Relaxed point defects in Na2BaMnV2O8 (P-3)

Each is one defect in a periodic cell, named by the atoms that it adds and removes. Nearby atoms may have rearranged, and its site needn't be the most stable one. Unless it was free, the lattice is the bulk crystal's, which may come from another functional.

One O vacancy (Ba8Mn8Na16O63V16, net moment 40 μB), relaxed in r2SCAN+U:
111
Lattice="5.5629 9.6352 0 0 -19.2704 0 -5.5629 -9.6352 -14.2949" pbc="T T T"
O -2.708 -20.885 -14.271
O -2.833 -11.29 -14.278
Ba 0.001 -9.666 -14.261
O -2.687 -8.014 -14.29
O -0.008 -6.328 -14.274
V -0.002 -3.213 -12.663
V -2.831 -17.644 -12.621
V 0.052 -12.829 -12.614
V -2.775 -8.089 -12.61
O -4.362 -23.65 -12.113
O -2.395 -16.057 -12.103
Na -0.008 -16.068 -12.079
O -4.339 -13.901 -12.066
O -4.374 -8.495 -12.104
O -1.527 -3.748 -12.068
O 0.3 -1.628 -12.062
O -1.684 -18.76 -11.989
O -4.398 -18.039 -12.024
O -1.491 -13.259 -11.984
O 0.499 -11.284 -11.998
O -1.661 -9.263 -12.017
O -2.37 -6.547 -11.963
Na -2.697 -20.923 -11.936
Na -2.863 -11.3 -11.939
Na 0.01 -6.339 -11.936
Mn -0.025 -19.233 -10.713
Mn -2.738 -14.453 -10.715
Mn 0.001 -9.635 -10.706
Mn -2.801 -4.854 -10.713
O -3.224 -22.42 -9.463
Na -2.775 -17.66 -9.458
Na -0.033 -12.848 -9.463
Na -2.773 -8.011 -9.465
Na 0.011 -3.206 -9.539
O -1.23 -20.49 -9.441
O -3.206 -12.773 -9.443
O -1.2 -10.799 -9.355
O 1.627 -10.07 -9.367
O -0.422 -7.982 -9.389
O 1.551 -5.994 -9.444
O -1.124 -5.251 -9.42
O 1.644 -0.458 -9.444
O -0.442 -17.726 -9.279
O 1.658 -15.597 -9.273
O -1.233 -14.864 -9.282
V 0.005 -16.063 -9.082
V -2.793 -20.878 -8.837
V -2.782 -11.224 -8.825
V 0.001 -6.411 -8.829
O -2.742 -20.943 -7.151
O 0.012 -12.797 -7.156
O -2.711 -8.108 -7.158
Ba 2.663 -4.753 -7.17
Ba -2.686 -4.702 -7.169
Ba 0.016 -0.14 -7.171
Ba 0.004 -9.595 -7.132
O 2.685 -8.059 -7.148
O 0.022 -6.374 -7.143
O -0.001 -3.211 -7.12
O 2.704 -1.621 -7.141
V -0.005 -12.839 -5.483
V 2.785 -8.017 -5.478
V 2.771 1.612 -5.488
V 0.003 -3.21 -5.431
O 3.257 -6.436 -4.959
O 1.175 1.212 -4.958
O 3.173 3.202 -4.957
O -1.624 -18.811 -4.932
O 1.139 -14.009 -4.925
O -1.578 -13.263 -4.924
O 0.404 -11.279 -4.862
Na 2.776 -11.217 -4.803
O -1.653 -9.132 -4.814
O 1.245 -8.422 -4.811
Na -0.033 -6.423 -4.798
O 1.132 -4.369 -4.848
O -1.563 -3.609 -4.843
O 0.439 -1.653 -4.849
Na 2.802 -1.6 -4.797
Na 0.013 -16.049 -4.658
Mn -0.014 -19.25 -3.587
Mn 0.001 -9.635 -3.55
Mn 2.808 -4.817 -3.587
Mn 2.771 4.795 -3.584
Na -0.007 -3.222 -2.365
O -0.5 -17.602 -2.311
O 1.581 -15.728 -2.315
Na 0.007 -12.76 -2.319
O 4.303 -10.832 -2.309
Na 2.696 -8.096 -2.324
O 4.48 -5.225 -2.31
O 2.369 -3.135 -2.304
Na 2.876 1.556 -2.317
O 4.451 4.296 -2.324
O 2.385 -12.896 -2.197
O 1.584 -10.213 -2.231
O -0.3 -8.005 -2.195
O 1.631 -5.971 -2.221
O 4.288 -1.11 -2.233
O 1.571 -0.431 -2.22
V -0.001 -16.064 -1.716
V 2.783 -11.306 -1.654
V 0.06 -6.408 -1.656
V 2.733 -1.58 -1.662
O -0.001 -3.207 -0.05
O 0.002 -16.063 -0.038
Ba 5.453 -9.642 -0.005
O 2.743 -8.105 -0.007
Ba 2.829 -4.728 -0.006
O 5.522 -3.127 0.001
Ba 2.848 4.699 -0.002
